Relaxed surfaces of Hf2Nb3Si4 (P41212)

Miller indices refer to the conventional cell with roughly a = 6.8 Å, c = 12.6 Å. A slab's termination, or an adsorbate's site, needn't be the most stable one. Unless it was free, the lattice is the bulk crystal's, which may come from another functional.

A (110) slab with Hf2NbSi6 beyond the crystal's formula (Hf24Nb34Si50), relaxed in r2SCAN:
108
Lattice="9.678 0 0 0 12.6104 0 0 0 28.0076" pbc="T T F"
Si 0.446 2.167 7.386
Si 5.98 2.307 7.396
Si 3.698 10.304 7.396
Si 9.232 10.444 7.386
Si 4.839 0 7.587
Hf 7.931 0.35 7.737
Hf 1.747 12.261 7.737
Hf 3.198 2.643 7.755
Hf 6.48 9.968 7.755
Si 7.978 5.518 7.908
Si 1.7 7.092 7.908
Nb 0.664 4.678 8.381
Nb 9.014 7.932 8.381
Nb 5.599 4.64 8.52
Nb 4.079 7.97 8.52
Si 3.164 5.337 8.582
Si 6.514 7.273 8.582
Nb 8.013 3.127 9.066
Nb 1.665 9.484 9.066
Si 3.179 0.894 9.679
Si 6.499 11.716 9.679
Nb 5.587 1.534 9.926
Nb 0.722 1.584 9.934
Nb 8.956 11.027 9.934
Nb 4.091 11.076 9.926
Si 8.014 0.814 10.432
Si 1.664 11.796 10.432
Nb 4.839 6.305 10.731
Hf 3.175 3.562 10.806
Si 6.08 3.934 10.841
Si 0.341 4.097 10.788
Hf 8.018 5.933 10.769
Hf 1.66 6.678 10.769
Si 9.337 8.514 10.788
Si 3.598 8.677 10.841
Hf 6.503 9.049 10.806
Si 5.179 2.232 12.345
Si 1.219 2.369 12.342
Si 8.459 10.241 12.342
Si 4.499 10.379 12.345
Nb 0 0 12.394
Hf 3.161 0.402 12.418
Hf 8.039 2.762 12.352
Hf 1.64 9.848 12.352
Hf 6.517 12.208 12.418
Si 3.181 5.511 12.725
Si 6.497 7.1 12.725
Nb 5.552 4.708 13.243
Nb 4.126 7.902 13.243
Nb 0.745 4.754 13.264
Nb 8.933 7.856 13.264
Si 8.007 5.376 13.63
Si 1.671 7.234 13.63
Nb 3.18 3.153 14.004
Nb 6.498 9.458 14.004
Si 8.007 0.929 14.378
Si 1.671 11.681 14.378
Nb 0.745 1.551 14.744
Nb 8.933 11.059 14.744
Nb 5.552 1.597 14.765
Nb 4.126 11.014 14.765
Si 3.181 0.795 15.282
Si 6.497 11.816 15.282
Hf 3.161 5.903 15.589
Nb 0 6.305 15.613
Hf 6.517 6.707 15.589
Hf 8.039 3.543 15.655
Si 1.219 3.936 15.665
Si 5.179 4.073 15.663
Si 4.499 8.537 15.663
Si 8.459 8.675 15.665
Hf 1.64 9.068 15.655
Hf 8.018 0.373 17.238
Si 0.341 2.208 17.22
Si 6.08 2.371 17.166
Hf 3.175 2.744 17.202
Hf 6.503 9.867 17.202
Si 3.598 10.239 17.166
Si 9.337 10.402 17.22
Hf 1.66 12.238 17.238
Nb 4.839 0 17.277
Si 8.014 5.491 17.576
Si 1.664 7.12 17.576
Nb 0.722 4.722 18.073
Nb 5.587 4.771 18.082
Nb 4.091 7.84 18.082
Nb 8.956 7.889 18.073
Si 3.179 5.411 18.329
Si 6.499 7.2 18.329
Nb 8.013 3.178 18.942
Nb 1.665 9.432 18.942
Si 3.164 0.968 19.426
Si 6.514 11.642 19.426
Nb 5.599 1.665 19.487
Nb 4.079 10.945 19.487
Nb 0.664 1.627 19.626
Nb 9.014 10.983 19.626
Si 7.978 0.787 20.1
Si 1.7 11.823 20.1
Hf 3.198 3.663 20.252
Hf 7.931 5.955 20.27
Hf 1.747 6.655 20.27
Hf 6.48 8.948 20.252
Si 4.839 6.305 20.42
Si 5.98 3.998 20.611
Si 0.446 4.139 20.622
Si 9.232 8.472 20.622
Si 3.698 8.612 20.611

A (110) slab with Nb10Si8 beyond the crystal's formula (Hf20Nb40Si48), relaxed in r2SCAN:
108
Lattice="9.678 0 0 0 12.6104 0 0 0 28.0076" pbc="T T F"
Si 0.435 2.12 7.404
Si 6.011 2.302 7.393
Si 3.667 10.308 7.393
Si 9.243 10.49 7.404
Nb 4.839 0 7.671
Hf 3.176 2.688 7.712
Hf 6.502 9.922 7.712
Nb 8.032 0.364 7.876
Si 7.993 5.522 7.916
Si 1.685 7.088 7.916
Nb 1.646 12.246 7.876
Nb 0.673 4.665 8.392
Nb 9.005 7.945 8.392
Nb 5.606 4.666 8.517
Nb 4.072 7.944 8.517
Si 3.177 5.351 8.57
Si 6.501 7.259 8.57
Nb 8.034 3.126 9.072
Nb 1.644 9.485 9.072
Si 3.186 0.888 9.598
Si 6.493 11.723 9.598
Nb 0.734 1.577 9.941
Nb 5.597 1.555 9.91
Nb 8.944 11.034 9.941
Nb 4.081 11.055 9.91
Si 8.014 0.823 10.462
Si 1.664 11.788 10.462
Hf 3.188 3.557 10.793
Si 6.093 3.952 10.838
Si 0.344 4.099 10.795
Hf 8.019 5.949 10.778
Nb 4.839 6.305 10.754
Hf 1.659 6.662 10.778
Si 9.334 8.511 10.795
Si 3.585 8.659 10.838
Hf 6.49 9.053 10.793
Si 5.179 2.24 12.345
Si 1.236 2.368 12.346
Si 8.442 10.243 12.346
Si 4.499 10.371 12.345
Nb 0 0 12.385
Hf 3.181 0.391 12.399
Hf 8.047 2.772 12.354
Hf 1.631 9.838 12.354
Hf 6.497 12.219 12.399
Si 3.182 5.506 12.735
Si 6.496 7.104 12.735
Nb 5.556 4.717 13.243
Nb 4.122 7.894 13.243
Nb 0.753 4.752 13.266
Nb 8.925 7.858 13.266
Si 8.013 5.377 13.636
Si 1.665 7.234 13.636
Nb 3.193 3.153 14.004
Nb 6.485 9.458 14.004
Si 8.013 0.929 14.372
Si 1.665 11.682 14.372
Nb 0.753 1.553 14.742
Nb 8.925 11.058 14.742
Nb 5.556 1.589 14.765
Nb 4.122 11.022 14.765
Si 3.182 0.799 15.273
Si 6.496 11.812 15.273
Hf 3.181 5.914 15.608
Nb 0 6.305 15.623
Hf 6.497 6.697 15.608
Hf 8.047 3.533 15.654
Si 1.236 3.937 15.662
Si 5.179 4.066 15.662
Si 4.499 8.545 15.662
Si 8.442 8.673 15.662
Hf 1.631 9.078 15.654
Hf 8.019 0.357 17.23
Si 0.344 2.206 17.212
Si 6.093 2.354 17.17
Hf 3.188 2.748 17.214
Hf 6.49 9.862 17.214
Si 3.585 10.257 17.17
Si 9.334 10.405 17.212
Hf 1.659 12.254 17.23
Nb 4.839 0 17.253
Si 8.014 5.482 17.546
Si 1.664 7.128 17.546
Nb 0.734 4.728 18.066
Nb 5.597 4.75 18.097
Nb 4.081 7.86 18.097
Nb 8.944 7.882 18.066
Si 3.186 5.417 18.409
Si 6.493 7.193 18.409
Nb 8.034 3.179 18.936
Nb 1.644 9.431 18.936
Si 3.177 0.954 19.438
Si 6.501 11.656 19.438
Nb 5.606 1.639 19.491
Nb 4.072 10.971 19.491
Nb 0.673 1.64 19.616
Nb 9.005 10.97 19.616
Si 7.993 0.783 20.091
Nb 8.032 5.941 20.131
Nb 1.646 6.67 20.131
Si 1.685 11.828 20.091
Hf 3.176 3.617 20.295
Nb 4.839 6.305 20.336
Hf 6.502 8.993 20.295
Si 6.011 4.003 20.614
Si 0.435 4.185 20.603
Si 9.243 8.425 20.603
Si 3.667 8.607 20.614

A (110) slab with Hf4NbSi4 beyond the crystal's formula (Hf26Nb34Si48), relaxed in r2SCAN:
108
Lattice="9.678 0 0 0 12.6104 0 0 0 28.0076" pbc="T T F"
Si 0.446 2.206 7.378
Si 6.014 2.379 7.373
Si 3.664 10.231 7.373
Si 9.232 10.404 7.378
Hf 4.839 0 7.485
Hf 8.046 0.376 7.734
Hf 3.172 2.753 7.727
Hf 6.506 9.858 7.727
Hf 1.632 12.235 7.734
Si 7.987 5.53 7.926
Si 1.691 7.08 7.926
Nb 0.668 4.694 8.405
Nb 9.01 7.917 8.405
Nb 5.596 4.689 8.537
Nb 4.082 7.921 8.537
Si 3.17 5.359 8.615
Si 6.508 7.251 8.615
Nb 8.03 3.156 9.082
Nb 1.648 9.455 9.082
Si 3.198 0.876 9.546
Si 6.48 11.734 9.546
Nb 0.728 1.593 9.932
Nb 5.598 1.572 9.899
Nb 4.08 11.039 9.899
Nb 8.95 11.017 9.932
Si 8.013 0.821 10.419
Si 1.665 11.789 10.419
Hf 3.191 3.559 10.808
Si 0.346 4.096 10.806
Hf 8.023 5.938 10.792
Nb 4.839 6.305 10.78
Hf 1.655 6.673 10.792
Si 9.332 8.515 10.806
Hf 6.487 9.051 10.808
Si 6.091 3.951 10.85
Si 3.587 8.66 10.85
Si 5.18 2.234 12.333
Si 1.234 2.366 12.335
Si 8.444 10.245 12.335
Si 4.498 10.376 12.333
Nb 0 0 12.369
Hf 3.176 0.394 12.38
Hf 8.045 2.766 12.353
Hf 1.633 9.845 12.353
Hf 6.502 12.216 12.38
Si 3.178 5.508 12.748
Si 6.5 7.102 12.748
Nb 5.556 4.712 13.254
Nb 0.748 4.751 13.279
Nb 4.122 7.898 13.254
Nb 8.93 7.86 13.279
Si 8.01 5.38 13.649
Si 1.668 7.23 13.649
Nb 3.189 3.153 14.004
Nb 6.489 9.458 14.004
Si 8.01 0.925 14.359
Si 1.668 11.685 14.359
Nb 0.748 1.554 14.729
Nb 8.93 11.056 14.729
Nb 5.556 1.593 14.754
Nb 4.122 11.018 14.754
Si 3.178 0.797 15.26
Si 6.5 11.813 15.26
Hf 3.176 5.911 15.627
Nb 0 6.305 15.639
Hf 6.502 6.699 15.627
Hf 8.045 3.539 15.654
Si 1.234 3.939 15.672
Si 5.18 4.071 15.674
Si 4.498 8.539 15.674
Si 8.444 8.671 15.672
Hf 1.633 9.071 15.654
Nb 4.839 0 17.227
Hf 8.023 0.367 17.215
Si 0.346 2.209 17.202
Si 6.091 2.355 17.158
Hf 3.191 2.746 17.2
Hf 6.487 9.865 17.2
Si 3.587 10.256 17.158
Si 9.332 10.401 17.202
Hf 1.655 12.243 17.215
Si 8.013 5.484 17.589
Si 1.665 7.127 17.589
Nb 0.728 4.712 18.076
Nb 5.598 4.733 18.108
Nb 4.08 7.877 18.108
Nb 8.95 7.898 18.076
Si 3.198 5.429 18.462
Si 6.48 7.181 18.462
Nb 8.03 3.149 18.926
Nb 1.648 9.461 18.926
Si 3.17 0.946 19.392
Si 6.508 11.664 19.392
Nb 5.596 1.616 19.47
Nb 4.082 10.994 19.47
Nb 0.668 1.611 19.602
Nb 9.01 10.999 19.602
Si 7.987 0.775 20.082
Si 1.691 11.836 20.082
Hf 3.172 3.553 20.281
Hf 8.046 5.929 20.273
Hf 1.632 6.681 20.273
Hf 6.506 9.058 20.281
Hf 4.839 6.305 20.522
Si 6.014 3.926 20.634
Si 0.446 4.099 20.629
Si 9.232 8.511 20.629
Si 3.664 8.685 20.634

A (110) slab with Nb15Si12 beyond the crystal's formula (Hf18Nb42Si48), relaxed in r2SCAN:
108
Lattice="9.678 0 0 0 12.6104 0 0 0 28.0076" pbc="T T F"
Si 0.564 2.133 7.405
Si 5.95 2.324 7.389
Si 3.723 10.294 7.404
Si 9.215 10.433 7.41
Nb 4.809 0.015 7.666
Hf 8.04 0.362 7.743
Nb 3.201 2.711 7.881
Si 7.992 5.523 7.911
Si 1.706 7.089 7.911
Nb 6.499 9.905 7.876
Nb 1.679 12.228 7.87
Nb 0.689 4.669 8.39
Nb 9.014 7.925 8.394
Nb 5.602 4.655 8.517
Nb 4.09 7.963 8.52
Si 3.181 5.347 8.568
Si 6.514 7.27 8.557
Nb 8.036 3.144 9.07
Nb 1.653 9.48 9.067
Si 3.181 0.882 9.613
Si 6.492 11.738 9.593
Nb 0.734 1.583 9.942
Nb 5.596 1.564 9.911
Nb 8.948 11.023 9.948
Nb 4.081 11.058 9.92
Si 8.019 0.827 10.434
Si 1.658 11.784 10.458
Hf 3.19 3.553 10.773
Si 6.097 3.96 10.843
Si 0.346 4.102 10.797
Hf 8.025 5.946 10.774
Nb 4.84 6.308 10.757
Hf 1.661 6.662 10.777
Si 9.339 8.512 10.8
Si 3.584 8.656 10.844
Hf 6.492 9.06 10.767
Si 5.182 2.241 12.343
Si 1.237 2.369 12.342
Si 8.44 10.24 12.34
Si 4.5 10.369 12.345
Nb 9.673 0 12.381
Hf 3.18 0.396 12.399
Hf 8.047 2.768 12.356
Hf 1.632 9.841 12.358
Hf 6.5 12.217 12.391
Si 3.182 5.506 12.736
Si 6.501 7.106 12.731
Nb 5.556 4.715 13.247
Nb 4.127 7.893 13.246
Nb 0.753 4.753 13.271
Nb 8.929 7.856 13.271
Si 8.013 5.377 13.635
Si 1.669 7.232 13.638
Nb 3.19 3.153 14.002
Nb 6.488 9.458 14.005
Si 8.009 0.927 14.37
Si 1.665 11.683 14.373
Nb 0.749 1.551 14.736
Nb 8.925 11.058 14.736
Nb 5.551 1.588 14.761
Nb 4.122 11.021 14.761
Si 3.177 0.801 15.277
Si 6.496 11.811 15.272
Hf 8.046 3.536 15.65
Hf 3.178 5.911 15.617
Nb 0.005 6.305 15.626
Hf 6.498 6.701 15.608
Si 1.238 3.934 15.667
Si 5.178 4.063 15.663
Si 4.496 8.546 15.665
Si 8.441 8.674 15.665
Hf 1.631 9.073 15.652
Hf 8.017 0.357 17.231
Si 0.339 2.207 17.208
Si 6.094 2.351 17.164
Hf 3.186 2.755 17.241
Hf 6.488 9.858 17.235
Si 3.581 10.265 17.165
Si 9.332 10.407 17.21
Hf 1.653 12.252 17.233
Nb 4.838 0.003 17.25
Si 8.02 5.479 17.549
Si 1.659 7.132 17.574
Nb 0.73 4.718 18.06
Nb 5.597 4.752 18.088
Nb 4.082 7.869 18.097
Nb 8.944 7.889 18.066
Si 3.187 5.433 18.415
Si 6.497 7.187 18.394
Nb 8.025 3.175 18.941
Nb 1.642 9.449 18.938
Si 6.497 11.652 19.44
Si 3.164 0.965 19.45
Nb 5.588 1.658 19.488
Nb 4.076 10.96 19.491
Nb 0.664 1.62 19.614
Nb 8.989 10.974 19.618
Si 7.972 0.784 20.096
Nb 3.179 3.6 20.131
Nb 7.999 5.923 20.138
Nb 6.477 9.016 20.126
Si 1.686 11.828 20.097
Nb 4.869 6.321 20.341
Hf 1.638 6.668 20.264
Si 5.955 3.989 20.604
Si 0.463 4.128 20.597
Si 9.114 8.438 20.603
Si 3.728 8.63 20.618

A (110) slab with Hf2NbSi4 beyond the crystal's formula (Hf24Nb34Si48), relaxed in r2SCAN:
106
Lattice="9.678 0 0 0 12.6104 0 0 0 28.8109" pbc="T T F"
Si 3.075 1.105 7.492
Si 6.603 11.506 7.492
Nb 5.496 1.34 7.992
Nb 0.653 1.593 8.022
Nb 9.025 11.018 8.022
Nb 4.182 11.271 7.992
Si 7.97 0.749 8.261
Si 1.708 11.861 8.261
Si 5.966 3.956 8.572
Si 0.457 4.181 8.613
Si 9.221 8.429 8.613
Si 3.712 8.654 8.572
Hf 3.207 3.533 8.924
Nb 4.839 6.305 8.916
Hf 6.471 9.078 8.924
Hf 8.021 5.885 8.998
Hf 1.657 6.726 8.998
Hf 8.034 2.817 10.197
Hf 1.644 9.793 10.197
Nb 0 0 10.305
Si 5.22 2.243 10.315
Si 1.183 2.404 10.33
Si 8.495 10.206 10.33
Si 4.458 10.368 10.315
Hf 3.186 0.414 10.354
Hf 6.493 12.196 10.354
Si 3.181 5.513 10.777
Si 6.497 7.097 10.777
Nb 5.551 4.7 11.211
Nb 4.127 7.91 11.211
Nb 0.751 4.777 11.267
Nb 8.927 7.833 11.267
Si 8.003 5.353 11.668
Si 1.675 7.257 11.668
Nb 3.191 3.145 11.991
Nb 6.487 9.465 11.991
Si 8.008 0.955 12.262
Si 1.67 11.655 12.262
Nb 0.751 1.54 12.704
Nb 5.553 1.598 12.736
Nb 4.125 11.013 12.736
Nb 8.927 11.07 12.704
Si 3.168 0.786 13.209
Si 6.51 11.824 13.209
Si 1.22 3.943 13.644
Si 5.195 4.077 13.647
Hf 3.185 5.904 13.641
Nb 0 6.305 13.639
Hf 6.493 6.706 13.641
Si 4.483 8.533 13.647
Si 8.458 8.667 13.644
Hf 8.043 3.541 13.655
Hf 1.635 9.07 13.655
Nb 4.839 0 15.172
Hf 8.024 0.401 15.17
Si 0.356 2.228 15.164
Si 6.059 2.362 15.167
Hf 3.204 2.764 15.156
Hf 6.474 9.846 15.156
Si 3.619 10.248 15.167
Si 9.322 10.382 15.164
Hf 1.654 12.209 15.17
Si 8.007 5.519 15.601
Si 1.671 7.091 15.601
Nb 0.714 4.708 16.075
Nb 5.59 4.765 16.107
Nb 4.088 7.845 16.107
Nb 8.964 7.903 16.075
Si 3.169 5.35 16.548
Si 6.509 7.26 16.548
Nb 8.03 3.16 16.82
Nb 1.648 9.45 16.82
Si 3.164 0.952 17.143
Si 6.514 11.659 17.143
Nb 5.59 1.528 17.544
Nb 4.088 11.082 17.544
Nb 0.712 1.605 17.6
Nb 8.966 11.006 17.6
Si 8.02 0.792 18.034
Si 1.658 11.819 18.034
Si 6.022 3.901 18.481
Si 0.381 4.063 18.496
Hf 8.025 5.891 18.456
Nb 4.839 6.305 18.506
Hf 1.653 6.719 18.456
Si 9.297 8.548 18.496
Si 3.656 8.71 18.481
Hf 3.195 3.488 18.614
Hf 6.483 9.123 18.614
Hf 3.182 0.42 19.813
Hf 6.496 12.19 19.813
Nb 0 0 19.895
Hf 8.046 2.773 19.887
Hf 1.632 9.838 19.887
Si 5.296 2.124 20.198
Si 1.127 2.349 20.239
Si 8.551 10.261 20.239
Si 4.382 10.487 20.198
Si 3.131 5.556 20.55
Si 6.547 7.054 20.55
Nb 5.492 4.713 20.789
Nb 0.657 4.965 20.819
Nb 9.021 7.645 20.819
Nb 4.186 7.898 20.789
Si 7.914 5.201 21.319
Si 1.764 7.41 21.319

A (110) slab with Nb20Si16 beyond the crystal's formula (Hf16Nb44Si48), relaxed in r2SCAN:
108
Lattice="9.678 0 0 0 12.6104 0 0 0 28.0076" pbc="T T F"
Si 0.508 2.11 7.418
Si 5.968 2.308 7.404
Si 3.71 10.302 7.404
Si 9.17 10.5 7.418
Nb 4.839 0 7.668
Nb 8.029 0.385 7.878
Nb 3.19 2.706 7.883
Si 7.987 5.518 7.909
Si 1.691 7.092 7.909
Nb 6.488 9.904 7.883
Nb 1.649 12.226 7.878
Nb 0.682 4.663 8.387
Nb 8.997 7.947 8.387
Nb 5.599 4.648 8.515
Nb 4.079 7.962 8.515
Si 3.175 5.345 8.551
Si 6.503 7.265 8.551
Nb 8.036 3.125 9.066
Nb 1.642 9.485 9.066
Si 3.181 0.876 9.605
Si 6.497 11.734 9.605
Nb 0.733 1.575 9.949
Nb 5.598 1.556 9.919
Nb 8.945 11.035 9.949
Nb 4.08 11.054 9.919
Si 8.017 0.826 10.466
Si 1.661 11.784 10.466
Hf 3.188 3.554 10.766
Si 6.096 3.957 10.841
Si 0.342 4.1 10.795
Hf 8.022 5.95 10.772
Nb 4.839 6.305 10.75
Hf 1.656 6.66 10.772
Si 9.336 8.51 10.795
Si 3.582 8.653 10.841
Hf 6.491 9.056 10.766
Si 5.18 2.243 12.345
Si 1.239 2.37 12.344
Si 8.439 10.24 12.344
Si 4.498 10.367 12.345
Nb 0 0 12.389
Hf 3.182 0.397 12.399
Hf 8.047 2.771 12.357
Hf 1.631 9.839 12.357
Hf 6.496 12.214 12.399
Si 3.181 5.505 12.73
Si 6.497 7.105 12.73
Nb 5.554 4.717 13.245
Nb 4.125 7.894 13.245
Nb 0.753 4.754 13.267
Nb 8.925 7.857 13.267
Si 8.011 5.377 13.633
Si 1.667 7.233 13.633
Nb 3.191 3.153 14.004
Nb 6.487 9.458 14.004
Si 8.011 0.928 14.374
Si 1.667 11.683 14.374
Nb 0.753 1.551 14.74
Nb 8.925 11.059 14.74
Nb 5.554 1.589 14.762
Nb 4.125 11.022 14.762
Si 3.181 0.8 15.277
Si 6.497 11.811 15.277
Hf 3.182 5.909 15.609
Nb 0 6.305 15.618
Hf 6.496 6.702 15.609
Hf 8.047 3.534 15.651
Si 1.239 3.935 15.663
Si 5.18 4.062 15.663
Si 4.498 8.549 15.663
Si 8.439 8.676 15.663
Hf 1.631 9.077 15.651
Hf 8.022 0.355 17.235
Si 0.342 2.205 17.212
Si 6.096 2.348 17.167
Hf 3.188 2.751 17.242
Hf 6.491 9.859 17.242
Si 3.582 10.262 17.167
Si 9.336 10.405 17.212
Hf 1.656 12.256 17.235
Nb 4.839 0 17.257
Si 8.017 5.479 17.541
Si 1.661 7.132 17.541
Nb 0.733 4.73 18.059
Nb 5.598 4.749 18.089
Nb 4.08 7.861 18.089
Nb 8.945 7.88 18.059
Si 3.181 5.429 18.402
Si 6.497 7.181 18.402
Nb 8.036 3.18 18.941
Nb 1.642 9.43 18.941
Si 3.175 0.96 19.457
Nb 5.599 1.657 19.492
Nb 4.079 10.954 19.492
Si 6.503 11.651 19.457
Nb 0.682 1.642 19.62
Nb 8.997 10.968 19.62
Si 7.987 0.787 20.098
Nb 3.19 3.599 20.125
Nb 8.029 5.921 20.13
Nb 1.649 6.69 20.13
Nb 6.488 9.011 20.125
Si 1.691 11.823 20.098
Nb 4.839 6.305 20.339
Si 5.968 3.997 20.603
Si 0.508 4.195 20.59
Si 9.17 8.416 20.59
Si 3.71 8.614 20.603

A (110) slab with Hf8Si10 beyond the crystal's formula (Hf24Nb24Si42), relaxed in r2SCAN:
90
Lattice="9.678 0 0 0 12.6104 0 0 0 26.2384" pbc="T T F"
Si 5.97 3.969 7.37
Si 0.499 4.294 7.402
Si 9.179 8.317 7.402
Si 3.708 8.641 7.37
Si 4.839 6.305 7.687
Hf 3.249 3.862 7.764
Hf 7.961 5.841 7.774
Hf 1.717 6.769 7.774
Hf 6.429 8.749 7.764
Si 1.181 2.327 8.732
Si 8.497 10.283 8.732
Si 5.261 2.141 8.766
Si 4.417 10.469 8.766
Nb 0 0 9.111
Hf 8.045 2.898 9.08
Hf 1.633 9.712 9.08
Hf 3.167 0.419 9.174
Hf 6.511 12.191 9.174
Si 3.201 5.593 9.688
Si 6.477 7.018 9.688
Nb 5.572 4.654 9.978
Nb 0.783 4.769 10.017
Nb 8.895 7.842 10.017
Nb 4.106 7.956 9.978
Si 8.037 5.365 10.449
Si 1.641 7.245 10.449
Nb 3.176 3.152 10.682
Nb 6.502 9.459 10.682
Si 8.018 0.947 10.962
Si 1.66 11.663 10.962
Nb 0.763 1.571 11.345
Nb 8.916 11.039 11.345
Nb 5.562 1.635 11.385
Nb 4.116 10.975 11.385
Si 3.184 0.785 11.89
Si 6.494 11.825 11.89
Hf 8.056 3.545 12.392
Si 1.224 3.947 12.389
Si 5.2 4.098 12.404
Hf 3.174 5.902 12.418
Nb 0 6.305 12.41
Hf 6.504 6.709 12.418
Si 4.478 8.513 12.404
Si 8.454 8.663 12.389
Hf 1.622 9.065 12.392
Nb 4.839 0 13.828
Hf 8.013 0.403 13.82
Si 0.361 2.207 13.835
Si 6.063 2.358 13.849
Hf 3.217 2.76 13.847
Hf 6.461 9.851 13.847
Si 3.615 10.252 13.849
Si 9.317 10.403 13.835
Hf 1.665 12.207 13.82
Si 8.023 5.52 14.349
Si 1.655 7.09 14.349
Nb 0.723 4.67 14.853
Nb 5.602 4.734 14.894
Nb 4.077 7.876 14.894
Nb 8.955 7.94 14.853
Si 3.179 5.358 15.276
Si 6.499 7.252 15.276
Nb 8.015 3.154 15.556
Nb 1.663 9.457 15.556
Si 3.198 0.94 15.789
Si 6.48 11.671 15.789
Nb 5.622 1.537 16.222
Nb 4.056 11.074 16.222
Nb 0.733 1.651 16.26
Nb 8.945 10.959 16.26
Si 8.04 0.712 16.55
Si 1.638 11.898 16.55
Hf 8.007 5.886 17.065
Nb 4.839 6.305 17.127
Hf 1.672 6.725 17.065
Hf 3.206 3.407 17.158
Hf 6.472 9.203 17.158
Si 6.02 3.978 17.506
Si 0.422 4.164 17.473
Si 9.256 8.446 17.473
Si 3.658 8.633 17.506
Hf 3.122 0.464 18.465
Hf 8.088 2.444 18.474
Hf 1.59 10.167 18.474
Hf 6.556 12.146 18.465
Si 0 0 18.551
Si 5.338 2.012 18.836
Si 4.34 10.599 18.836
Si 1.131 2.336 18.869
Si 8.547 10.274 18.869

A (110) slab with Hf12NbSi12 beyond the crystal's formula (Hf30Nb28Si48), relaxed in r2SCAN:
106
Lattice="9.678 0 0 0 12.6104 0 0 0 28.8109" pbc="T T F"
Si 3.131 1.16 7.501
Si 6.6 11.509 7.469
Hf 0.615 1.69 7.854
Hf 9.079 10.937 7.858
Hf 4.129 11.211 7.853
Nb 5.54 1.388 7.975
Si 7.966 0.713 8.31
Si 1.707 11.929 8.337
Si 5.969 3.961 8.569
Si 0.491 4.257 8.618
Si 9.184 8.356 8.612
Si 3.713 8.611 8.566
Hf 3.229 3.552 8.934
Nb 4.842 6.295 8.935
Hf 6.466 9.057 8.93
Hf 8.001 5.873 9.001
Hf 1.668 6.736 9.003
Hf 8.044 2.812 10.221
Hf 1.637 9.798 10.219
Nb -0.001 0.004 10.31
Si 5.235 2.24 10.311
Si 1.194 2.403 10.305
Si 8.484 10.214 10.303
Si 4.456 10.358 10.302
Hf 6.473 12.187 10.334
Hf 3.191 0.425 10.372
Si 3.182 5.515 10.794
Si 6.497 7.095 10.792
Nb 5.555 4.697 11.222
Nb 4.125 7.908 11.219
Nb 0.751 4.774 11.271
Nb 8.925 7.838 11.268
Si 8.005 5.355 11.671
Si 1.671 7.257 11.669
Nb 3.189 3.145 11.994
Nb 6.488 9.461 11.993
Si 8.004 0.946 12.258
Si 1.67 11.661 12.265
Nb 0.748 1.542 12.692
Nb 5.552 1.595 12.739
Nb 4.125 11.009 12.737
Nb 8.929 11.067 12.691
Si 3.169 0.788 13.209
Si 6.507 11.818 13.204
Si 1.22 3.944 13.649
Hf 3.183 5.907 13.642
Nb 0.001 6.304 13.639
Hf 6.496 6.701 13.646
Si 8.458 8.666 13.646
Hf 8.043 3.538 13.651
Si 5.192 4.077 13.654
Si 4.487 8.527 13.653
Hf 1.635 9.069 13.65
Nb 4.838 -0.001 15.172
Hf 8.021 0.396 15.165
Si 0.352 2.222 15.158
Si 6.059 2.361 15.165
Hf 3.204 2.764 15.161
Hf 6.474 9.843 15.16
Si 3.619 10.249 15.162
Si 9.325 10.383 15.157
Hf 1.656 12.212 15.169
Si 8.01 5.513 15.607
Si 1.67 7.094 15.602
Nb 0.714 4.704 16.074
Nb 5.588 4.762 16.12
Nb 4.091 7.848 16.119
Nb 8.965 7.9 16.072
Si 3.169 5.356 16.546
Si 6.513 7.251 16.553
Nb 8.029 3.156 16.817
Nb 1.65 9.45 16.817
Si 3.168 0.952 17.142
Si 6.512 11.66 17.14
Nb 5.592 1.533 17.543
Nb 4.088 11.08 17.54
Nb 0.714 1.603 17.592
Nb 8.962 11.002 17.589
Si 8.02 0.79 18.019
Si 1.657 11.821 18.017
Hf 1.648 6.73 18.439
Si 6.033 3.909 18.508
Si 0.383 4.052 18.509
Hf 8.044 5.882 18.476
Nb 4.84 6.309 18.501
Si 9.282 8.545 18.5
Si 3.645 8.708 18.506
Hf 3.202 3.492 18.592
Hf 6.473 9.117 18.59
Hf 3.171 0.431 19.808
Hf 6.516 12.178 19.809
Hf 8.052 2.751 19.881
Hf 1.61 9.857 19.877
Nb 9.675 12.6 19.876
Si 5.333 2.051 20.199
Si 1.126 2.305 20.245
Si 8.549 10.267 20.241
Si 4.348 10.563 20.193
Si 3.132 5.624 20.474
Si 6.551 7.018 20.501
Nb 8.978 7.693 20.836
Hf 5.439 4.632 20.953
Hf 0.71 4.906 20.958
Hf 4.224 7.995 20.957
Si 7.917 5.204 21.342
Si 1.708 7.465 21.31
